Relaxed structures from a DFT study of Hf on In's site in In3AlAs4 (P-43m)

They can include metastable forms and reference structures, such as a clean host or a free molecule. Learned potentials proposed many of the starting structures, and made any amorphous part.

A periodic cell (Al6As24HfIn17, charge +1), relaxed in r2SCAN+rVV10:
48
Lattice="-5.9727 -5.9727 5.9727 -5.9727 5.9727 5.9727 -5.9727 0 -11.9455" pbc="T T T"
As -10.503 -1.431 -7.401
As -7.362 1.438 -7.41
As -10.514 4.535 -7.392
In -8.941 -2.978 -5.982
Al -11.92 0.013 -5.985
Al -5.941 -0.014 -5.947
In -8.963 2.997 -5.948
As -10.54 -4.531 -4.511
As -13.333 -1.45 -4.529
As -7.384 -1.445 -4.537
As -10.5 1.42 -4.533
As -4.533 1.428 -4.52
As -13.362 4.524 -4.544
Hf -11.936 -2.984 -2.971
In -14.934 -0.003 -2.962
In -8.927 -0.003 -2.995
In -2.976 -0.015 -2.977
In -11.933 2.985 -2.977
In -5.965 2.977 -2.962
As -10.534 -1.443 -1.426
As -4.53 -1.437 -1.417
As -13.367 1.423 -1.42
As -7.396 1.413 -1.414
As -10.505 4.528 -1.411
In -8.938 -3.012 0.023
Al -11.949 0.014 0.034
Al -5.959 -0.012 0.009
In -8.947 2.97 0.014
As -13.366 -1.432 1.449
As -7.392 -1.436 1.434
As -10.496 1.419 1.447
As -4.538 1.424 1.444
As -7.397 4.533 1.438
In -5.955 -2.997 2.981
In -14.916 -0.018 3.023
In -8.945 -0.02 2.998
In -2.976 -0.021 2.968
In -11.921 2.978 2.998
In -5.974 2.979 2.993
As -7.39 -4.545 4.538
As -7.397 1.421 4.548
As -10.506 -1.431 4.559
As -13.357 1.428 4.55
In -8.964 -3.016 5.964
Al -11.943 -0.012 5.988
In -8.954 2.971 5.975
Al -5.985 5.961 5.968
As -10.499 1.412 7.406

A periodic cell (Al6As24HfIn17, charge -1), relaxed in r2SCAN+rVV10:
48
Lattice="-5.9727 -5.9727 5.9727 -5.9727 5.9727 5.9727 -5.9727 0 -11.9455" pbc="T T T"
In -8.93 -0.028 -8.981
As -7.407 1.383 -7.318
In -9.11 -2.953 -5.968
Al -11.948 -0.008 -5.962
In -8.967 3.017 -5.94
Al -5.99 -0.059 -5.848
As -13.34 4.521 -4.569
As -13.174 -1.589 -4.461
As -7.477 -1.5 -4.481
As -4.544 1.364 -4.464
As -10.521 1.457 -4.537
As -10.569 -4.532 -4.447
In -14.778 -0.056 -2.987
In -2.916 -0.017 -2.966
In -8.902 0.096 -2.977
In -5.963 -2.954 -2.884
In -11.926 3.011 -2.933
Hf -11.735 -3.014 -2.614
As -16.437 -1.4 -1.433
As -4.512 -1.385 -1.382
As -10.698 -0.999 -1.432
As -13.438 1.531 -1.363
As -7.346 1.474 -1.397
As -10.499 4.58 -1.39
In -9.519 -3.464 -0.669
Al -17.88 0.018 -0.001
In -8.953 2.992 0.011
Al -6.018 -0.043 0.068
Al -12.02 0.221 0.152
As -7.596 -1.619 1.147
As -13.327 -1.444 1.445
As -4.519 1.419 1.437
As -7.344 4.513 1.444
As -10.479 1.514 1.542
In -6.044 -2.948 2.819
In -8.848 -0.09 2.873
In -11.863 -2.97 3.024
In -14.871 0.001 2.989
In -5.924 2.969 3.021
As -7.324 -4.532 4.51
As -10.388 -1.442 4.547
As -4.616 -1.411 4.469
As -7.393 1.394 4.522
As -13.24 1.341 4.584
In -8.956 2.952 5.949
In -8.875 -3.021 5.987
Al -11.829 -0.061 6
As -10.427 1.381 7.439

A periodic cell (Al6As24HfIn17, charge -1, atomic moments summing to 1.2 μB), relaxed in r2SCAN+rVV10:
48
Lattice="-5.9727 -5.9727 5.9727 -5.9727 5.9727 5.9727 -5.9727 0 -11.9455" pbc="T T T"
In -8.937 -0.004 -8.948
As -7.36 1.409 -7.389
In -8.974 -3.01 -5.981
In -8.931 2.981 -5.976
Al -5.989 -0.036 -5.937
As -13.309 -1.433 -4.553
As -10.566 -4.534 -4.545
As -7.417 -1.46 -4.52
As -10.51 1.446 -4.548
As -4.542 1.421 -4.536
Hf -11.952 -2.991 -2.976
In -8.982 -0.017 -2.981
In -2.989 -0.005 -2.987
In -11.939 2.991 -2.98
In -5.972 2.984 -2.987
In -5.989 -2.987 -2.941
As -16.459 -1.435 -1.447
As -10.577 -1.42 -1.428
As -4.541 -1.423 -1.41
As -13.371 1.431 -1.434
As -7.401 1.42 -1.433
As -10.512 4.542 -1.416
In -8.986 -2.966 -0.016
Al -11.932 0.039 0.021
Al -5.967 0.009 0.014
In -8.956 2.977 -0.003
As -13.36 -1.417 1.434
As -7.407 -1.427 1.428
As -4.517 1.43 1.421
As -7.4 4.538 1.429
As -10.516 1.457 1.462
In -5.976 -2.98 2.989
In -14.956 0.003 2.955
In -8.963 -0.003 2.987
In -5.944 2.991 2.971
As -7.401 -4.556 4.532
As -10.523 -1.426 4.548
As -4.546 -1.419 4.539
As -7.396 1.446 4.517
As -13.399 1.415 4.557
In -8.928 -2.964 5.969
Al -11.957 0.006 5.975
Al -5.967 0.029 5.952
In -8.951 2.979 5.975
As -10.524 1.437 7.399
As -7.389 4.538 7.391
In -8.93 -0.008 8.917
Al -11.923 -0.02 11.918

A periodic cell (Al6As24HfIn17, charge -3, atomic moments summing to 1.1 μB), relaxed in r2SCAN+rVV10:
48
Lattice="-5.9727 -5.9727 5.9727 -5.9727 5.9727 5.9727 -5.9727 0 -11.9455" pbc="T T T"
In -8.987 -0.14 -8.929
As -7.336 1.011 -7.318
In -8.989 -3.066 -5.935
Al -5.933 -0.262 -5.868
Al -11.841 0.091 -5.941
As -10.237 1.606 -4.813
As -13.281 -1.367 -4.562
As -4.581 1.408 -4.6
As -13.377 4.484 -4.539
As -10.696 -4.437 -4.427
As -7.439 -1.562 -4.427
In -11.829 2.85 -3.118
In -14.893 -0.051 -2.964
In -9.06 0.025 -3.049
In -3.032 0.011 -3.017
In -6.007 2.971 -3.019
Hf -12.288 -3.023 -2.743
As -10.684 -1.407 -1.511
As -4.542 -1.428 -1.409
As -13.347 1.45 -1.441
As -7.361 1.361 -1.448
As -10.486 4.401 -1.429
In -14.31 -2.464 -0.7
In -9.033 -2.859 -0.041
Al -11.94 0.036 0.043
Al -0.092 0.072 0.047
In -8.885 2.924 -0.014
Al -5.916 0.029 0.052
As -7.405 4.54 1.436
As -7.366 -1.406 1.452
As -13.388 -1.329 1.51
As -10.478 1.455 1.477
As -4.473 1.458 1.484
In -5.989 -3.03 2.984
In -15.049 0.047 3.015
In -8.938 -0.002 3.008
In -5.95 3.026 3.011
In -11.961 2.908 3.088
As -7.499 -4.514 4.542
As -10.563 -1.414 4.535
As -7.367 1.426 4.532
As -4.595 -1.499 4.58
As -13.451 1.416 4.624
In -8.943 2.97 5.95
In -8.943 -2.871 5.997
Al -11.968 0.016 5.989
As -10.505 1.423 7.393
As -10.646 -1.31 10.55

A periodic cell (Al6As24HfIn17, charge -2, atomic moments summing to 0.6 μB), relaxed in r2SCAN+rVV10:
48
Lattice="-5.9727 -5.9727 5.9727 -5.9727 5.9727 5.9727 -5.9727 0 -11.9455" pbc="T T T"
In -8.907 -0.007 -8.907
As -7.296 1.384 -7.353
In -9.089 -2.965 -5.952
Al -11.949 -0.003 -5.952
In -8.897 2.99 -6.015
Al -5.989 -0.081 -5.832
As -10.484 1.482 -4.577
As -13.353 4.525 -4.552
As -10.532 -4.581 -4.47
As -13.221 -1.533 -4.453
As -7.474 -1.498 -4.459
As -4.535 1.328 -4.423
In -14.813 -0.013 -2.986
In -8.886 0.142 -2.977
In -11.9 3.011 -2.957
In -5.993 -2.969 -2.855
In -2.92 -0.037 -2.911
Hf -11.701 -2.968 -2.725
As -16.427 -1.412 -1.439
As -4.527 -1.404 -1.35
As -10.592 -1.016 -1.423
As -13.415 1.541 -1.377
As -7.316 1.5 -1.389
As -10.48 4.559 -1.381
In -9.691 -3.564 -0.728
Al -17.873 -0.011 0.003
In -8.954 2.973 0.034
Al -6.02 -0.038 0.094
Al -11.978 0.2 0.103
As -7.614 -1.597 1.17
As -13.302 -1.446 1.412
As -4.506 1.402 1.462
As -7.356 4.515 1.467
As -10.501 1.51 1.561
In -6.076 -2.91 2.851
In -8.848 -0.068 2.9
In -11.847 -2.955 3.008
In -14.839 -0.025 2.996
In -5.916 2.967 3.018
As -7.328 -4.533 4.544
As -4.612 -1.42 4.498
As -7.39 1.417 4.541
As -10.401 -1.428 4.566
As -13.286 1.36 4.633
In -8.889 -3.01 6.015
Al -11.855 -0.05 6.014
In -8.968 2.946 5.99
As -10.48 1.404 7.467

A periodic cell (Al6As24HfIn17, atomic moments summing to 0.6 μB), relaxed in r2SCAN+rVV10:
48
Lattice="-5.9727 -5.9727 5.9727 -5.9727 5.9727 5.9727 -5.9727 0 -11.9455" pbc="T T T"
In -8.921 -0.026 -8.952
As -10.505 -1.435 -7.403
As -7.336 1.398 -7.394
As -10.483 4.516 -7.418
In -8.965 -3.001 -5.965
In -8.921 2.976 -5.973
Al -5.957 -0.045 -5.933
As -13.356 4.516 -4.553
As -10.551 -4.571 -4.535
As -7.402 -1.463 -4.517
As -13.305 -1.424 -4.55
As -10.484 1.429 -4.544
As -4.528 1.416 -4.527
Hf -11.933 -2.994 -2.978
In -14.905 -0.012 -2.991
In -8.949 -0.013 -2.974
In -2.969 -0.015 -2.98
In -11.927 2.976 -2.982
In -5.953 2.978 -2.972
As -10.552 -1.423 -1.416
As -4.527 -1.436 -1.417
As -13.369 1.43 -1.417
As -7.384 1.414 -1.421
As -10.499 4.519 -1.41
In -8.962 -3 -0.005
Al -11.933 0.03 0.038
Al -5.951 -0.01 0.008
In -8.939 2.966 0.01
As -13.351 -1.435 1.443
As -7.394 -1.442 1.423
As -4.508 1.409 1.435
As -7.388 4.534 1.431
As -10.496 1.436 1.464
In -5.957 -2.995 2.983
In -14.932 -0.023 2.99
In -8.942 -0.02 2.994
In -11.937 2.976 3.016
In -5.945 2.977 2.967
As -7.383 -4.557 4.538
As -13.375 1.411 4.55
As -7.386 1.437 4.52
As -10.494 -1.44 4.563
Al -5.949 0.031 5.946
Al -5.954 5.931 5.947
In -8.925 -3.002 5.985
Al -11.938 -0.01 5.98
In -8.948 2.966 5.971
As -10.501 1.415 7.404

A periodic cell (Al12As48HfIn35, charge +1), relaxed in r2SCAN+rVV10:
96
Lattice="5.9727 11.9455 5.9727 5.9727 5.9727 -11.9455 -5.9727 11.9455 -5.9727" pbc="T T T"
As 1.398 19.37 -16.471
In 2.996 17.908 -14.907
As 1.423 16.479 -13.373
As 4.533 25.315 -13.369
Al 0 11.939 -11.941
In 2.997 14.932 -11.942
Al 0.014 17.904 -11.932
In 2.998 20.884 -11.928
As 4.571 10.499 -10.497
As 1.435 13.371 -10.519
As 7.395 13.387 -10.52
As -1.424 16.484 -10.518
As 4.544 16.498 -10.517
As 1.421 19.348 -10.508
As 4.538 22.468 -10.516
As 7.395 25.314 -10.52
Hf 5.972 8.962 -8.961
In 0.005 14.931 -8.951
In 5.973 14.947 -8.958
In 2.99 17.922 -8.953
In 5.971 20.902 -8.958
In 2.98 23.892 -8.953
In 5.97 26.866 -8.961
In 2.976 11.964 -8.932
As 4.575 7.426 -7.422
As 1.413 10.52 -7.402
As 7.37 10.496 -7.422
As -1.441 13.37 -7.4
As 4.549 13.387 -7.397
As 1.429 16.495 -7.399
As 7.401 16.499 -7.4
As 4.543 19.353 -7.397
As 1.427 22.466 -7.396
As 7.408 22.469 -7.402
As 4.548 25.313 -7.4
Al 0.003 5.978 -5.981
In 2.976 8.99 -5.96
Al -0.006 11.953 -5.965
Al 5.96 11.96 -5.959
In 2.985 14.941 -5.967
In 8.948 14.933 -5.977
In -2.976 14.959 -5.987
Al 0.004 17.923 -5.972
Al 5.969 17.92 -5.975
In 2.982 20.907 -5.97
In 8.947 20.883 -5.99
In 2.992 26.872 -5.976
As 1.435 7.403 -4.55
As -1.442 10.52 -4.549
As 4.549 10.524 -4.535
As 1.429 13.377 -4.546
As 7.401 13.375 -4.542
As -1.42 16.491 -4.541
As 4.545 16.497 -4.543
As 10.519 16.481 -4.547
As 1.426 19.35 -4.542
As 7.39 19.354 -4.541
As 4.538 22.467 -4.544
In 2.997 5.98 -2.989
In 0.006 8.969 -2.988
In 5.973 8.963 -2.974
In 2.987 11.959 -2.981
In 0.013 14.936 -2.985
In 5.973 14.94 -2.989
In 2.984 17.922 -2.988
In 8.949 17.91 -3.012
In -0.013 20.9 -2.99
In 5.956 20.908 -2.987
In 2.973 23.89 -2.991
As 1.424 4.549 -1.441
As -1.427 7.402 -1.435
As 4.543 7.404 -1.424
As 1.429 10.524 -1.428
As -1.42 13.38 -1.431
As 4.549 13.383 -1.428
As 1.431 16.494 -1.427
As 7.413 16.495 -1.428
As 4.54 19.349 -1.428
As 1.42 22.459 -1.43
Al 0.014 5.987 -0.014
In 2.989 8.968 -0.002
Al 0.004 11.947 0.004
Al 5.971 11.948 -0.001
In 2.988 14.936 -0.003
Al -0.002 17.912 -0.003
In 2.976 20.899 -0.003
As 4.543 10.523 1.428
As 1.429 13.381 1.426
As 7.399 13.377 1.423
As 4.55 16.497 1.418
In 2.993 5.989 2.963
In 2.981 11.948 2.98
In 5.971 14.935 2.972
In 2.992 17.92 2.976
As 4.549 13.375 4.534
Al 5.958 11.932 5.959

A periodic cell (Al6As24HfIn17, charge +1), relaxed in HSE06:
48
Lattice="-5.9727 -5.9727 5.9727 -5.9727 5.9727 5.9727 -5.9727 0 -11.9455" pbc="T T T"
As -10.503 -1.431 -7.401
As -7.362 1.438 -7.41
As -10.514 4.535 -7.392
In -8.941 -2.978 -5.982
Al -11.92 0.013 -5.985
Al -5.941 -0.014 -5.947
In -8.963 2.997 -5.948
As -10.54 -4.531 -4.511
As -13.333 -1.45 -4.529
As -7.384 -1.445 -4.537
As -10.5 1.42 -4.533
As -4.533 1.428 -4.52
As -13.362 4.524 -4.544
Hf -11.936 -2.984 -2.971
In -14.934 -0.003 -2.962
In -8.927 -0.003 -2.995
In -2.976 -0.015 -2.977
In -11.933 2.985 -2.977
In -5.965 2.977 -2.962
As -10.534 -1.443 -1.426
As -4.53 -1.437 -1.417
As -13.367 1.423 -1.42
As -7.396 1.413 -1.414
As -10.505 4.528 -1.411
In -8.938 -3.012 0.023
Al -11.949 0.014 0.034
Al -5.959 -0.012 0.009
In -8.947 2.97 0.014
As -13.366 -1.432 1.449
As -7.392 -1.436 1.434
As -10.496 1.419 1.447
As -4.538 1.424 1.444
As -7.397 4.533 1.438
In -5.955 -2.997 2.981
In -14.916 -0.018 3.023
In -8.945 -0.02 2.998
In -2.976 -0.021 2.968
In -11.921 2.978 2.998
In -5.974 2.979 2.993
As -7.39 -4.545 4.538
As -7.397 1.421 4.548
As -10.506 -1.431 4.559
As -13.357 1.428 4.55
In -8.964 -3.016 5.964
Al -11.943 -0.012 5.988
In -8.954 2.971 5.975
Al -5.985 5.961 5.968
As -10.499 1.412 7.406

A periodic cell (Al6As24HfIn17, net moment 1 μB), relaxed in HSE06:
48
Lattice="-5.9727 -5.9727 5.9727 -5.9727 5.9727 5.9727 -5.9727 0 -11.9455" pbc="T T T"
In -8.921 -0.026 -8.952
As -10.505 -1.435 -7.403
As -7.336 1.398 -7.394
As -10.483 4.516 -7.418
In -8.965 -3.001 -5.965
In -8.921 2.976 -5.973
Al -5.957 -0.045 -5.933
As -13.356 4.516 -4.553
As -10.551 -4.571 -4.535
As -7.402 -1.463 -4.517
As -13.305 -1.424 -4.55
As -10.484 1.429 -4.544
As -4.528 1.416 -4.527
Hf -11.933 -2.994 -2.978
In -14.905 -0.012 -2.991
In -8.949 -0.013 -2.974
In -2.969 -0.015 -2.98
In -11.927 2.976 -2.982
In -5.953 2.978 -2.972
As -10.552 -1.423 -1.416
As -4.527 -1.436 -1.417
As -13.369 1.43 -1.417
As -7.384 1.414 -1.421
As -10.499 4.519 -1.41
In -8.962 -3 -0.005
Al -11.933 0.03 0.038
Al -5.951 -0.01 0.008
In -8.939 2.966 0.01
As -13.351 -1.435 1.443
As -7.394 -1.442 1.423
As -4.508 1.409 1.435
As -7.388 4.534 1.431
As -10.496 1.436 1.464
In -5.957 -2.995 2.983
In -14.932 -0.023 2.99
In -8.942 -0.02 2.994
In -11.937 2.976 3.016
In -5.945 2.977 2.967
As -7.383 -4.557 4.538
As -13.375 1.411 4.55
As -7.386 1.437 4.52
As -10.494 -1.44 4.563
Al -5.949 0.031 5.946
Al -5.954 5.931 5.947
In -8.925 -3.002 5.985
Al -11.938 -0.01 5.98
In -8.948 2.966 5.971
As -10.501 1.415 7.404

A periodic cell (Al6As24HfIn17, charge -1), relaxed in HSE06:
48
Lattice="-5.9727 -5.9727 5.9727 -5.9727 5.9727 5.9727 -5.9727 0 -11.9455" pbc="T T T"
As -7.416 1.376 -7.319
In -9.091 -2.955 -5.959
Al -11.948 -0.004 -5.962
Al -5.981 -0.052 -5.855
In -8.966 3.02 -5.948
As -13.346 4.527 -4.563
As -10.572 -4.531 -4.459
As -13.171 -1.582 -4.46
As -7.467 -1.488 -4.481
As -4.542 1.366 -4.456
As -10.514 1.46 -4.538
In -14.788 -0.06 -2.993
In -2.921 -0.021 -2.961
In -8.901 0.098 -2.975
In -5.962 -2.955 -2.889
In -11.925 3.011 -2.94
Hf -11.732 -3.021 -2.607
As -16.446 -1.405 -1.443
As -4.518 -1.389 -1.375
As -10.675 -1.012 -1.419
As -13.44 1.527 -1.38
As -7.343 1.471 -1.392
As -10.492 4.574 -1.394
In -9.529 -3.492 -0.672
Al -17.887 0.017 -0.007
In -8.95 2.987 0.018
Al -6.022 -0.049 0.083
Al -12.022 0.215 0.139
As -7.601 -1.628 1.149
As -13.335 -1.44 1.446
As -4.51 1.427 1.425
As -7.347 4.518 1.445
As -10.479 1.502 1.542
In -6.045 -2.929 2.825
In -8.837 -0.092 2.871
In -11.87 -2.965 3.022
In -14.878 0.009 2.989
In -2.969 -0.026 2.965
In -5.926 2.964 3.01
As -7.327 -4.523 4.506
As -10.384 -1.442 4.538
As -4.605 -1.42 4.485
As -7.397 1.405 4.525
As -13.24 1.34 4.582
In -8.868 -3.007 5.99
Al -11.825 -0.06 6
In -8.957 2.955 5.963
As -10.438 1.389 7.451

A periodic cell (Al6As24HfIn17, charge -3, net moment 2 μB), relaxed in HSE06:
48
Lattice="-5.9727 -5.9727 5.9727 -5.9727 5.9727 5.9727 -5.9727 0 -11.9455" pbc="T T T"
In -8.976 -0.137 -8.94
As -7.387 1.02 -7.284
In -8.991 -3.039 -5.935
Al -5.931 -0.233 -5.889
Al -11.857 0.089 -5.907
As -10.261 1.611 -4.794
As -4.569 1.409 -4.579
As -10.662 -4.464 -4.46
As -13.278 -1.389 -4.547
As -13.367 4.477 -4.544
As -7.444 -1.525 -4.428
In -11.841 2.84 -3.104
In -14.881 -0.047 -2.978
In -9.093 0.036 -3.04
In -3.018 0.014 -2.998
In -6.004 2.976 -3.013
Hf -12.257 -3.072 -2.747
As -10.661 -1.418 -1.49
As -7.375 1.367 -1.457
As -4.538 -1.433 -1.407
As -13.359 1.452 -1.431
As -10.486 4.402 -1.438
In -14.248 -2.417 -0.739
In -9.043 -2.895 -0.056
Al -11.929 0.032 0.042
Al -5.94 0.023 0.043
Al -0.066 0.052 0.027
In -8.894 2.925 -0.01
As -7.407 -1.42 1.441
As -7.407 4.54 1.437
As -13.378 -1.337 1.516
As -4.484 1.441 1.476
As -10.486 1.467 1.483
In -6 -3.009 2.99
In -15.044 0.033 3.002
In -8.947 0.007 3.01
In -5.946 3.016 3.002
In -11.97 2.934 3.076
As -10.555 -1.417 4.539
As -7.364 1.427 4.53
As -7.489 -4.504 4.555
As -4.6 -1.483 4.579
As -13.449 1.418 4.599
In -8.948 -2.877 6.021
Al -11.969 0.024 5.988
In -8.943 2.958 5.958
As -10.516 1.435 7.407
As -10.62 -1.333 10.528

A periodic cell (Al6As24HfIn17, charge -2, net moment 1 μB), relaxed in HSE06:
48
Lattice="-5.9727 -5.9727 5.9727 -5.9727 5.9727 5.9727 -5.9727 0 -11.9455" pbc="T T T"
In -8.92 -0.004 -8.911
As -7.314 1.377 -7.357
Al -11.949 0.005 -5.953
In -8.896 2.99 -6.014
In -9.075 -2.967 -5.939
Al -5.993 -0.073 -5.837
As -10.48 1.484 -4.572
As -10.532 -4.589 -4.482
As -13.223 -1.516 -4.455
As -7.469 -1.493 -4.452
As -13.357 4.532 -4.542
As -4.538 1.333 -4.42
In -14.821 -0.015 -2.988
In -8.895 0.134 -2.968
In -11.901 3.011 -2.957
In -5.988 -2.969 -2.856
In -2.927 -0.037 -2.915
Hf -11.704 -2.974 -2.728
As -16.433 -1.419 -1.446
As -10.581 -1.032 -1.404
As -13.418 1.54 -1.385
As -7.318 1.491 -1.384
As -10.479 4.56 -1.383
As -4.53 -1.403 -1.343
In -9.697 -3.589 -0.737
Al -17.879 -0.011 -0.004
In -8.951 2.972 0.035
Al -6.022 -0.04 0.112
Al -11.977 0.196 0.098
As -7.611 -1.608 1.171
As -13.306 -1.446 1.417
As -4.495 1.416 1.45
As -7.357 4.519 1.465
As -10.495 1.503 1.562
In -6.072 -2.894 2.856
In -8.835 -0.073 2.894
In -11.854 -2.957 3.013
In -14.845 -0.021 2.994
In -5.92 2.964 3.009
As -7.33 -4.526 4.533
As -4.601 -1.426 4.513
As -7.396 1.425 4.54
As -10.392 -1.429 4.556
As -13.283 1.358 4.628
In -8.874 -2.997 6.015
Al -11.849 -0.05 6.009
In -8.963 2.952 5.998
As -10.486 1.413 7.472

A periodic cell (Al6As24HfIn17, charge +1), relaxed in DD-RSH-CAM:
48
Lattice="-5.9727 -5.9727 5.9727 -5.9727 5.9727 5.9727 -5.9727 0 -11.9455" pbc="T T T"
As -10.503 -1.431 -7.401
As -7.362 1.438 -7.41
As -10.514 4.535 -7.392
In -8.941 -2.978 -5.982
Al -11.92 0.013 -5.985
Al -5.941 -0.014 -5.947
In -8.963 2.997 -5.948
As -10.54 -4.531 -4.511
As -13.333 -1.45 -4.529
As -7.384 -1.445 -4.537
As -10.5 1.42 -4.533
As -4.533 1.428 -4.52
As -13.362 4.524 -4.544
Hf -11.936 -2.984 -2.971
In -14.934 -0.003 -2.962
In -8.927 -0.003 -2.995
In -2.976 -0.015 -2.977
In -11.933 2.985 -2.977
In -5.965 2.977 -2.962
As -10.534 -1.443 -1.426
As -4.53 -1.437 -1.417
As -13.367 1.423 -1.42
As -7.396 1.413 -1.414
As -10.505 4.528 -1.411
In -8.938 -3.012 0.023
Al -11.949 0.014 0.034
Al -5.959 -0.012 0.009
In -8.947 2.97 0.014
As -13.366 -1.432 1.449
As -7.392 -1.436 1.434
As -10.496 1.419 1.447
As -4.538 1.424 1.444
As -7.397 4.533 1.438
In -5.955 -2.997 2.981
In -14.916 -0.018 3.023
In -8.945 -0.02 2.998
In -2.976 -0.021 2.968
In -11.921 2.978 2.998
In -5.974 2.979 2.993
As -7.39 -4.545 4.538
As -7.397 1.421 4.548
As -10.506 -1.431 4.559
As -13.357 1.428 4.55
In -8.964 -3.016 5.964
Al -11.943 -0.012 5.988
In -8.954 2.971 5.975
Al -5.985 5.961 5.968
As -10.499 1.412 7.406

A periodic cell (Al6As24HfIn17, net moment 1 μB), relaxed in DD-RSH-CAM:
48
Lattice="-5.9727 -5.9727 5.9727 -5.9727 5.9727 5.9727 -5.9727 0 -11.9455" pbc="T T T"
In -8.921 -0.026 -8.952
As -10.505 -1.435 -7.403
As -7.336 1.398 -7.394
As -10.483 4.516 -7.418
In -8.965 -3.001 -5.965
In -8.921 2.976 -5.973
Al -5.957 -0.045 -5.933
As -13.356 4.516 -4.553
As -10.551 -4.571 -4.535
As -7.402 -1.463 -4.517
As -13.305 -1.424 -4.55
As -10.484 1.429 -4.544
As -4.528 1.416 -4.527
Hf -11.933 -2.994 -2.978
In -14.905 -0.012 -2.991
In -8.949 -0.013 -2.974
In -2.969 -0.015 -2.98
In -11.927 2.976 -2.982
In -5.953 2.978 -2.972
As -10.552 -1.423 -1.416
As -4.527 -1.436 -1.417
As -13.369 1.43 -1.417
As -7.384 1.414 -1.421
As -10.499 4.519 -1.41
In -8.962 -3 -0.005
Al -11.933 0.03 0.038
Al -5.951 -0.01 0.008
In -8.939 2.966 0.01
As -13.351 -1.435 1.443
As -7.394 -1.442 1.423
As -4.508 1.409 1.435
As -7.388 4.534 1.431
As -10.496 1.436 1.464
In -5.957 -2.995 2.983
In -14.932 -0.023 2.99
In -8.942 -0.02 2.994
In -11.937 2.976 3.016
In -5.945 2.977 2.967
As -7.383 -4.557 4.538
As -13.375 1.411 4.55
As -7.386 1.437 4.52
As -10.494 -1.44 4.563
Al -5.949 0.031 5.946
Al -5.954 5.931 5.947
In -8.925 -3.002 5.985
Al -11.938 -0.01 5.98
In -8.948 2.966 5.971
As -10.501 1.415 7.404

A periodic cell (Al6As24HfIn17, charge -1), relaxed in DD-RSH-CAM:
48
Lattice="-5.9727 -5.9727 5.9727 -5.9727 5.9727 5.9727 -5.9727 0 -11.9455" pbc="T T T"
As -7.417 1.369 -7.313
In -9.098 -2.956 -5.96
Al -11.949 -0.002 -5.965
Al -5.978 -0.052 -5.851
In -8.968 3.021 -5.948
As -13.342 4.528 -4.568
As -10.582 -4.53 -4.456
As -13.161 -1.583 -4.466
As -7.467 -1.49 -4.487
As -4.54 1.368 -4.458
As -10.517 1.454 -4.54
In -14.782 -0.064 -2.995
In -2.918 -0.02 -2.961
In -8.899 0.096 -2.974
In -5.962 -2.952 -2.887
In -11.924 3.01 -2.939
Hf -11.748 -3.021 -2.608
As -16.448 -1.4 -1.442
As -4.521 -1.382 -1.371
As -10.68 -1.013 -1.415
As -13.437 1.524 -1.377
As -7.337 1.469 -1.388
As -10.493 4.581 -1.392
In -9.518 -3.481 -0.668
Al -17.886 0.019 -0.008
In -8.952 2.986 0.017
Al -6.027 -0.052 0.087
Al -12.023 0.217 0.144
As -7.609 -1.636 1.132
As -13.334 -1.438 1.445
As -4.514 1.423 1.422
As -7.344 4.519 1.442
As -10.48 1.5 1.545
In -6.05 -2.927 2.818
In -8.833 -0.097 2.866
In -11.868 -2.963 3.023
In -14.877 0.016 2.989
In -2.969 -0.028 2.963
In -5.926 2.963 3.011
As -7.322 -4.522 4.507
As -10.383 -1.437 4.54
As -4.613 -1.417 4.483
As -7.398 1.402 4.525
As -13.232 1.338 4.59
In -8.867 -3.008 5.991
Al -11.821 -0.062 6.004
In -8.959 2.955 5.962
As -10.438 1.386 7.454

A periodic cell (Al6As24HfIn17, charge -3), relaxed in DD-RSH-CAM:
48
Lattice="-5.9727 -5.9727 5.9727 -5.9727 5.9727 5.9727 -5.9727 0 -11.9455" pbc="T T T"
In -8.985 -0.141 -8.929
As -7.354 1.01 -7.297
In -8.989 -3.056 -5.933
Al -5.93 -0.255 -5.873
Al -11.836 0.102 -5.918
As -10.226 1.626 -4.826
As -13.269 -1.373 -4.564
As -4.58 1.409 -4.597
As -13.367 4.48 -4.536
As -10.687 -4.446 -4.446
As -7.446 -1.539 -4.425
In -9.085 0.038 -3.051
In -11.826 2.835 -3.121
In -14.883 -0.059 -2.968
In -3.029 0.016 -3.01
In -6.008 2.972 -3.019
Hf -12.28 -3.049 -2.753
As -10.679 -1.412 -1.504
As -7.368 1.354 -1.454
As -4.541 -1.429 -1.405
As -13.35 1.45 -1.437
As -10.491 4.399 -1.437
In -14.294 -2.455 -0.706
In -9.041 -2.872 -0.049
Al -11.938 0.032 0.04
Al -5.923 0.028 0.048
Al -0.087 0.067 0.042
In -8.891 2.92 -0.016
As -7.381 -1.41 1.442
As -7.406 4.542 1.434
As -13.386 -1.328 1.515
As -4.476 1.448 1.48
As -10.487 1.455 1.476
In -5.989 -3.021 2.985
In -15.054 0.046 3.01
In -8.94 0.005 3.009
In -5.944 3.024 3.007
In -11.966 2.918 3.083
As -10.563 -1.413 4.535
As -7.356 1.425 4.535
As -7.495 -4.505 4.55
As -4.602 -1.489 4.591
As -13.451 1.414 4.617
In -8.947 -2.87 6.012
Al -11.967 0.02 5.99
In -8.94 2.962 5.957
As -10.506 1.419 7.401
As -10.639 -1.316 10.55
